Relaxed surfaces of Bi2Se3 (R-3m)

Miller indices refer to the conventional cell with roughly a = 4.1 Å, c = 27.9 Å. A slab's termination, or an adsorbate's site, needn't be the most stable one. Unless it was free, the lattice is the bulk crystal's, which may come from another functional.

A (0001) slab (4 Bi and 6 Se atoms), relaxed in LDA:
10
Lattice="4.1032 0 0 -2.0516 3.5535 0 0 0 30.7067" pbc="T T F"
Se 0 0 7.258
Bi 2.052 1.185 8.798
Se 0 2.369 10.7
Bi 0 0 12.596
Se 2.052 1.185 14.161
Se 0 2.369 16.545
Bi 0 0 18.111
Se 2.052 1.185 20.007
Bi 0 2.369 21.909
Se 0 0 23.448

A (13-41) slab (24 Bi and 36 Se atoms), relaxed in LDA:
60
Lattice="11.2343 0 0 2.9916 12.2855 0 0 0 27.6773" pbc="T T F"
Se 4.062 0.107 7.309
Bi 6.934 9.763 7.943
Se 2.019 3.442 8.234
Se 6.713 6.601 8.416
Bi 1.981 0.812 8.822
Se 10.916 6.629 9.12
Bi 6.397 3.572 9.248
Se 4.572 9.894 9.247
Se 6.406 0.876 9.715
Bi 11.045 3.996 9.697
Bi 4.482 7.026 9.98
Se 8.594 9.915 10.094
Se 10.498 0.901 10.452
Bi 8.616 7.058 10.494
Se 4.172 4.178 10.708
Bi 13.224 10.263 11.147
Se 3.4 0.959 11.208
Se 8.166 4.136 11.222
Se 1.944 7.458 11.69
Bi 6.309 10.442 11.717
Bi 7.941 1.136 11.865
Se 1.13 4.23 12.11
Se 5.94 7.447 12.252
Se 10.903 10.669 12.528
Bi 1.018 1.443 12.614
Bi 5.631 4.435 13.052
Se 10.068 7.483 13.072
Se 3.694 10.715 13.215
Se 5.639 1.712 13.645
Bi 10.076 4.785 13.733
Bi 3.4 7.683 13.944
Se 7.837 10.756 14.032
Se 9.783 1.753 14.462
Se 3.409 4.985 14.605
Bi 7.845 8.033 14.625
Se 2.574 1.799 15.15
Bi 12.459 11.025 15.063
Se 7.537 5.021 15.425
Se 12.346 8.238 15.568
Bi 5.535 11.332 15.812
Bi 7.168 2.026 15.96
Se 11.532 5.01 15.988
Bi 11.487 2.205 16.53
Se 5.311 8.332 16.455
Se 10.077 11.509 16.469
Se 9.305 8.29 16.969
Bi 4.861 5.41 17.184
Se 2.979 11.567 17.225
Se 4.883 2.553 17.583
Bi 8.995 5.442 17.697
Bi 2.432 8.472 17.98
Se 7.071 11.592 17.962
Se 8.905 2.574 18.431
Bi 7.08 8.896 18.429
Se 2.56 5.839 18.558
Bi 11.496 11.656 18.855
Se 6.764 5.867 19.262
Se 11.458 9.026 19.443
Bi 6.542 2.705 19.735
Se 6.423 0.076 20.368

A (31-42) slab (24 Bi and 36 Se atoms), relaxed in LDA:
60
Lattice="9.6196 0 0 -3.5005 14.3744 0 0 0 28.3828" pbc="T T F"
Se 2.211 5.297 7.368
Bi 1.24 2.921 8.12
Se 1.484 9.197 8.245
Se 0.032 0.009 8.801
Bi 0.596 6.742 8.933
Se 0.483 12.969 9.11
Se -0.808 3.871 9.618
Bi 4.894 11.688 9.818
Bi -0.224 10.483 9.865
Se 3.054 2.544 10.118
Se 4.041 9.164 10.419
Bi 7.852 1.229 10.513
Bi -1.347 14.221 10.679
Se -1.72 7.797 10.801
Se 2.208 6.445 11.155
Se 3.131 13.051 11.403
Se -2.708 11.68 11.631
Bi 6.728 5.191 11.678
Bi 1.255 3.855 11.882
Se 1.361 10.308 12.143
Se 5.785 2.575 12.338
Bi 5.75 8.95 12.44
Se -0.045 1.176 12.626
Bi 0.327 7.764 12.786
Se 0.45 14.19 13.078
Se 4.847 6.399 13.278
Se -0.955 5.052 13.578
Bi 4.801 12.857 13.605
Bi -0.406 11.678 13.89
Se 3.027 3.697 14.039
Se 3.967 10.305 14.344
Bi 7.4 2.324 14.493
Bi 2.193 1.144 14.777
Se -1.671 8.95 14.805
Se 2.147 7.603 15.105
Se 3.044 14.186 15.305
Bi 6.668 6.238 15.597
Se -2.581 12.826 15.757
Bi 1.244 5.052 15.943
Se 1.209 11.427 16.045
Se 5.634 3.694 16.24
Bi 5.74 10.147 16.501
Bi 0.266 8.811 16.705
Se 0.082 2.322 16.751
Se 3.864 0.951 16.98
Se 4.786 7.557 17.227
Se -0.905 6.205 17.581
Bi 4.841 14.155 17.704
Bi -0.858 12.773 17.87
Se 2.953 4.837 17.963
Se 3.941 11.458 18.265
Bi 7.218 3.518 18.518
Bi 2.1 2.314 18.565
Se -1.817 10.131 18.765
Se 6.512 1.033 19.273
Bi 6.398 7.26 19.45
Se -2.658 13.993 19.581
Se 5.511 4.805 20.137
Bi 5.754 11.081 20.262
Se 4.784 8.705 21.015

A (01-18) slab (12 Bi and 18 Se atoms), relaxed in LDA:
30
Lattice="4.1032 0 0 0 13.2936 0 0 0 28.5333" pbc="T T F"
Se 0 4.163 7.34
Bi 2.052 6.139 7.772
Se 0 8.226 8.057
Bi 2.052 10.602 8.642
Se 0 12.383 8.887
Se 2.052 1.476 9.719
Bi 0 3.39 9.969
Se 2.052 5.676 10.467
Bi 0 7.916 10.923
Se 2.052 9.839 11.296
Se 0 12.323 12.208
Bi 2.052 0.991 12.531
Se 0 3.158 13.014
Bi 2.052 5.373 13.614
Se 0 7.289 13.789
Se 2.052 9.794 14.744
Bi 0 11.711 14.919
Se 2.052 0.632 15.519
Bi 0 2.799 16.002
Se 2.052 4.761 16.326
Se 0 7.244 17.238
Bi 2.052 9.168 17.611
Se 0 11.408 18.066
Bi 2.052 0.4 18.564
Se 0 2.314 18.814
Se 2.052 4.701 19.647
Bi 0 6.481 19.891
Se 2.052 8.858 20.476
Bi 0 10.945 20.761
Se 2.052 12.92 21.193

A (01-15) slab (12 Bi and 18 Se atoms), relaxed in LDA:
30
Lattice="4.1032 0 0 2.0516 11.0454 0 0 0 29.7445" pbc="T T F"
Se 2.052 7.67 7.283
Se 2.052 3.418 7.405
Bi 4.103 5.884 7.421
Bi 4.103 1.304 7.572
Se 4.103 10.318 7.593
Bi 2.052 3.757 10.242
Se 4.103 5.71 10.189
Se 4.103 1.46 10.304
Bi 4.103 10.196 10.343
Se 2.052 8.267 10.545
Se 2.052 3.799 13.192
Bi 4.103 1.899 13.438
Bi 2.052 8.45 13.375
Se 4.103 10.661 13.351
Se 4.103 6.458 13.527
Se 4.103 1.908 16.218
Bi 4.103 6.468 16.306
Se 2.052 8.75 16.394
Bi 4.103 10.961 16.37
Se 2.052 4.567 16.552
Se 2.052 0.099 19.2
Se 4.103 6.907 19.44
Bi 2.052 9.216 19.401
Bi 2.052 4.61 19.503
Se 4.103 2.656 19.556
Bi 4.103 7.063 22.173
Se 2.052 9.094 22.151
Bi 4.103 2.482 22.324
Se 2.052 4.949 22.339
Se 2.052 0.697 22.462

A (1 2 -3 11) slab (20 Bi and 30 Se atoms), relaxed in LDA:
50
Lattice="10.8562 0 0 -3.8772 10.5441 0 0 0 26.7986" pbc="T T F"
Se -0.025 5.117 7.384
Bi -2.215 6.664 7.813
Se 6.224 8.636 8.078
Se 7.02 4.614 8.477
Bi 3.704 10.484 8.69
Se 5.416 1.583 8.919
Bi 4.782 6.438 8.9
Se 2.383 8.167 9.184
Se 3.147 3.905 9.627
Bi -0.07 10.173 9.781
Bi 0.831 5.395 9.873
Se 1.533 1.028 10.001
Se -1.554 7.36 10.366
Bi 7.045 9.384 10.713
Se -0.74 3.254 10.823
Se 8.503 0.335 11.222
Bi 7.774 4.848 11.22
Se 5.413 6.755 11.541
Se 6.204 2.642 12.018
Bi 3.072 8.637 12.084
Bi 3.832 4.177 12.269
Se 0.748 10.273 12.453
Se 1.561 6.162 12.832
Se 2.316 2.033 13.212
Bi -0.819 8.091 13.328
Bi 0.044 3.588 13.47
Se -3.091 9.645 13.586
Se 8.52 5.517 13.966
Se 9.333 1.406 14.345
Bi 6.248 7.502 14.53
Bi 7.009 3.041 14.715
Se 3.876 9.037 14.78
Se 4.668 4.924 15.258
Se 5.455 0.799 15.577
Bi 2.307 6.831 15.578
Se -0.036 8.425 15.976
Bi 3.036 2.294 16.086
Se 0.778 4.319 16.433
Se 1.568 0.107 16.798
Bi -1.607 6.283 16.926
Bi 10.151 1.505 17.017
Se 6.933 7.774 17.171
Se 7.698 3.512 17.615
Bi 5.298 5.24 17.898
Se 4.665 10.095 17.879
Bi 6.377 1.195 18.109
Se 3.061 7.065 18.322
Se 3.856 3.043 18.72
Bi 1.44 5.015 18.986
Se -0.751 6.561 19.414

A (13-44) slab (24 Bi and 36 Se atoms), relaxed in LDA:
60
Lattice="10.4582 0 0 -4.0186 13.3194 0 0 0 26.8313" pbc="T T F"
Se 1.175 9.466 7.297
Bi 3.547 10.648 7.815
Se 6.431 11.987 8.042
Se -0.627 5.946 8.288
Bi 1.729 7.217 8.668
Bi -1.206 13.228 8.654
Se 5.149 1.296 8.913
Se 4.719 8.475 8.925
Se 8.434 2.258 9.038
Bi 0.203 3.688 9.516
Bi 7.331 9.794 9.463
Se -0.452 10.935 9.947
Se 3.206 4.788 10.046
Se 2.785 11.888 10.128
Bi 9.309 0.013 10.284
Bi 5.885 5.964 10.581
Se 1.648 1.057 10.806
Se -2.081 7.339 10.975
Bi 4.414 2.362 11.235
Se 1.143 8.262 11.158
Bi 3.64 9.591 11.528
Se 6.832 3.689 11.782
Se 6.457 10.768 11.858
Se -0.445 4.592 12.055
Bi 2.051 5.889 12.41
Bi -1.167 11.968 12.419
Se 5.238 0.035 12.799
Se 4.856 7.102 12.83
Se 8.445 0.931 12.984
Bi 7.663 8.373 13.353
Bi 0.386 2.272 13.478
Se -0.396 9.715 13.848
Se 3.194 3.543 14.001
Se 2.812 10.61 14.032
Bi 5.998 4.756 14.421
Bi 5.198 11.996 14.412
Se 8.495 6.053 14.776
Se 1.217 6.956 15.049
Se -2.426 13.197 14.973
Bi 4.41 1.054 15.303
Bi 3.635 8.283 15.596
Se 6.907 2.383 15.673
Se -0.328 3.306 15.856
Se 6.401 9.588 16.025
Bi 2.164 4.681 16.25
Bi -1.26 10.632 16.547
Se 1.246 12.077 16.704
Se 4.843 5.857 16.786
Se 4.483 13.029 16.885
Bi 7.846 6.957 17.315
Bi 0.719 0.851 17.369
Se -0.384 8.387 17.793
Se 3.33 2.17 17.906
Se 2.901 9.349 17.919
Bi 6.321 3.428 18.163
Bi 5.237 10.737 18.177
Se 8.677 4.699 18.544
Se -2.4 11.978 18.789
Bi 0.484 13.316 19.016
Se 6.874 1.179 19.534

A (10-14) slab (10 Bi and 15 Se atoms), relaxed in LDA:
25
Lattice="4.1032 0 0 0 10.4582 0 0 0 34.4921" pbc="T T F"
Se 0 9.645 7.317
Bi 2.052 8.703 8.785
Se 2.052 0.454 10.428
Se 0 7.332 10.903
Bi 0 9.954 12.086
Bi 2.052 6.38 12.746
Se 0 2.004 13.573
Se 2.052 8.78 14.081
Se 0 5.346 14.532
Bi 2.052 1.233 15.331
Bi 0 7.637 16.049
Se 2.052 3.677 16.668
Se 0 0 17.246
Se 2.052 6.781 17.824
Bi 0 2.821 18.443
Bi 2.052 9.226 19.161
Se 0 5.112 19.96
Se 2.052 1.678 20.411
Se 0 8.454 20.919
Bi 2.052 4.078 21.746
Bi 0 0.505 22.406
Se 0 3.127 23.59
Se 2.052 10.004 24.064
Bi 2.052 1.756 25.707
Se 0 0.813 27.175

A (13-47) slab (24 Bi and 36 Se atoms), relaxed in LDA:
60
Lattice="9.6196 0 0 0.8751 14.7685 0 0 0 25.8795" pbc="T T F"
Se 3.074 13.594 7.323
Bi 1.299 11.586 7.648
Se 8.771 9.202 7.714
Bi 6.588 6.952 8.1
Se 2.311 2.757 8.164
Se 4.905 4.816 8.204
Bi 0.63 0.68 8.479
Se 8.871 13.115 8.547
Bi 6.968 10.901 8.92
Se 2.279 6.692 9.1
Se 4.891 8.818 9.129
Bi 0.647 4.54 9.314
Se 7.872 2.391 9.623
Bi 5.816 0.26 9.964
Bi 10.08 8.435 10.106
Se 2.226 10.733 10.062
Se 4.874 12.817 10.156
Se 7.837 6.404 10.432
Bi 5.745 4.148 10.632
Se 3.977 1.996 11.015
Se 2.23 14.732 11.068
Bi 10.038 12.542 11.311
Se 7.85 10.378 11.457
Bi 5.618 8.182 11.756
Se 1.345 3.934 11.921
Se 3.911 6.007 11.985
Bi 9.116 1.795 12.123
Se 7.84 14.368 12.34
Bi 5.659 12.145 12.636
Se 1.336 7.936 12.945
Se 3.908 9.994 12.934
Bi 9.204 5.785 13.243
Se 7.024 3.562 13.539
Bi 4.873 1.366 13.756
Se 1.333 11.923 13.895
Se 3.899 13.996 13.958
Bi 9.246 9.748 14.124
Se 7.013 7.552 14.422
Bi 4.826 5.388 14.569
Se 3.015 3.198 14.811
Se 0.392 1.165 14.865
Bi 9.119 13.782 15.248
Se 7.026 11.526 15.448
Se 0.37 5.113 15.723
Se 3.018 7.197 15.818
Bi 4.783 9.494 15.774
Bi 8.173 2.901 15.916
Se 6.117 0.77 16.257
Bi 4.597 13.389 16.566
Se 9.973 9.112 16.75
Se 2.965 11.238 16.779
Bi 7.896 7.029 16.96
Se 5.993 4.815 17.333
Bi 3.739 2.481 17.401
Se 2.058 0.405 17.716
Se 9.959 13.114 17.675
Bi 8.275 10.978 17.78
Bi 3.945 6.343 18.232
Se 6.092 8.728 18.166
Se 2.17 4.335 18.556

A (10-11) slab (10 Bi and 15 Se atoms), relaxed in LDA:
25
Lattice="4.1032 0 0 -2.0516 9.3983 0 0 0 34.1335" pbc="T T F"
Se 0 3.487 7.418
Bi 2.052 2.099 8.484
Se 0 0.127 10.038
Se 2.052 3.669 10.746
Bi 0 7.985 11.437
Bi 0 2.214 12.02
Se 2.052 6.42 12.785
Se 2.052 0.421 13.483
Se 0 4.046 14.291
Bi 2.052 8.085 14.967
Bi 2.052 2.696 15.673
Se 0 6.675 16.336
Se 0 0.896 17.067
Se 2.052 4.514 17.798
Bi 0 8.493 18.461
Bi 0 3.105 19.166
Se 2.052 7.144 19.843
Se 2.052 1.371 20.65
Se 0 4.769 21.348
Bi 2.052 8.976 22.113
Bi 2.052 3.205 22.696
Se 0 7.521 23.388
Se 0 1.665 24.096
Bi 0 9.091 25.649
Se 2.052 7.702 26.716
